Relaxed crystal structures

TiSnF6 (Fm-3m), relaxed in PBE0:
{"group": "Fm-3m", "cell": {"a": 8.549}, "sites": [["Ti", "4a", 0, 0, 0], ["Sn", "4b", 0.5, 0.5, 0.5], ["F", "24e", 0.2186, 0, 0]]}

MgTi8Sn7F48 (Fm-3m), relaxed in PBE0:
{"group": "Fm-3m", "cell": {"a": 16.892}, "sites": [["Mg", "4a", 0, 0, 0], ["Ti", "8c", 0.25, 0.25, 0.25], ["Ti", "24e", 0.2373, 0, 0], ["Sn", "4b", 0.5, 0.5, 0.5], ["Sn", "24d", 0, 0.25, 0.25], ["F", "24e", 0.1246, 0, 0], ["F", "24e", 0.35, 0, 0], ["F", "48g", 0.1399, 0.25, 0.25], ["F", "96j", 0, 0.1099, 0.2392]]}

CdTi8Sn7F48 (Fm-3m), relaxed in PBE0:
{"group": "Fm-3m", "cell": {"a": 17.001}, "sites": [["Cd", "4a", 0, 0, 0], ["Ti", "8c", 0.25, 0.25, 0.25], ["Ti", "24e", 0.2447, 0, 0], ["Sn", "4b", 0.5, 0.5, 0.5], ["Sn", "24d", 0, 0.25, 0.25], ["F", "24e", 0.1341, 0, 0], ["F", "24e", 0.3555, 0, 0], ["F", "48g", 0.1403, 0.25, 0.25], ["F", "96j", 0, 0.1095, 0.2456]]}

NiTi8Sn7F48 (Fm-3m), relaxed in PBE0:
{"group": "Fm-3m", "cell": {"a": 16.897}, "sites": [["Ni", "4a", 0, 0, 0], ["Ti", "8c", 0.25, 0.25, 0.25], ["Ti", "24e", 0.237, 0, 0], ["Sn", "4b", 0.5, 0.5, 0.5], ["Sn", "24d", 0, 0.25, 0.25], ["F", "24e", 0.1243, 0, 0], ["F", "24e", 0.3497, 0, 0], ["F", "48g", 0.1399, 0.25, 0.25], ["F", "96j", 0, 0.1098, 0.2389]]}

ZnTi8Sn7F48 (Fm-3m), relaxed in PBE0:
{"group": "Fm-3m", "cell": {"a": 16.902}, "sites": [["Zn", "4a", 0, 0, 0], ["Ti", "8c", 0.25, 0.25, 0.25], ["Ti", "24e", 0.2381, 0, 0], ["Sn", "4b", 0.5, 0.5, 0.5], ["Sn", "24d", 0, 0.25, 0.25], ["F", "24e", 0.1256, 0, 0], ["F", "24e", 0.3506, 0, 0], ["F", "48g", 0.1399, 0.25, 0.25], ["F", "96j", 0, 0.1098, 0.2399]]}

HgTi8Sn7F48 (Fm-3m), relaxed in PBE0:
{"group": "Fm-3m", "cell": {"a": 17.037}, "sites": [["Hg", "4a", 0, 0, 0], ["Ti", "8c", 0.25, 0.25, 0.25], ["Ti", "24e", 0.2468, 0, 0], ["Sn", "4b", 0.5, 0.5, 0.5], ["Sn", "24d", 0, 0.25, 0.25], ["F", "24e", 0.1366, 0, 0], ["F", "24e", 0.3569, 0, 0], ["F", "48g", 0.1405, 0.25, 0.25], ["F", "96j", 0, 0.1094, 0.2473]]}

CuTi8Sn7F48 (I4/mmm), relaxed in PBE0:
{"group": "I4/mmm", "cell": {"a": 11.964, "c": 16.935}, "sites": [["Cu", "2a", 0, 0, 0], ["Ti", "4d", 0, 0.5, 0.25], ["Ti", "4e", 0, 0, 0.2289], ["Ti", "8h", 0.2439, 0.2439, 0], ["Sn", "2b", 0, 0, 0.5], ["Sn", "4c", 0, 0.5, 0], ["Sn", "8f", 0.25, 0.25, 0.25], ["F", "4e", 0, 0, 0.1112], ["F", "4e", 0, 0, 0.3374], ["F", "8g", 0, 0.5, 0.1403], ["F", "8h", 0.1342, 0.1342, 0], ["F", "8h", 0.3577, 0.3577, 0], ["F", "16k", 0.1101, 0.6101, 0.25], ["F", "16l", 0.1365, 0.3561, 0], ["F", "16m", 0.1096, 0.1096, 0.2262], ["F", "16m", 0.2494, 0.2494, 0.1098]]}

BeTi8Sn7F48 (Fm-3m), relaxed in PBE0:
{"group": "Fm-3m", "cell": {"a": 16.767}, "sites": [["Be", "4a", 0, 0, 0], ["Ti", "8c", 0.25, 0.25, 0.25], ["Ti", "24e", 0.2278, 0, 0], ["Sn", "4b", 0.5, 0.5, 0.5], ["Sn", "24d", 0, 0.25, 0.25], ["F", "24e", 0.1127, 0, 0], ["F", "24e", 0.3428, 0, 0], ["F", "48g", 0.1394, 0.25, 0.25], ["F", "96j", 0, 0.1102, 0.2315]]}

BeTiF6 (Fm-3m), no spin, relaxed in PBE0:
{"group": "Fm-3m", "cell": {"a": 7.213}, "sites": [["Ti", "4a", 0, 0, 0], ["Be", "4b", 0.5, 0.5, 0.5], ["F", "24e", 0.2578, 0, 0]]}

MgTiF6 (Fm-3m), no spin, relaxed in PBE0:
{"group": "Fm-3m", "cell": {"a": 7.699}, "sites": [["Ti", "4a", 0, 0, 0], ["Mg", "4b", 0.5, 0.5, 0.5], ["F", "24e", 0.2418, 0, 0]]}
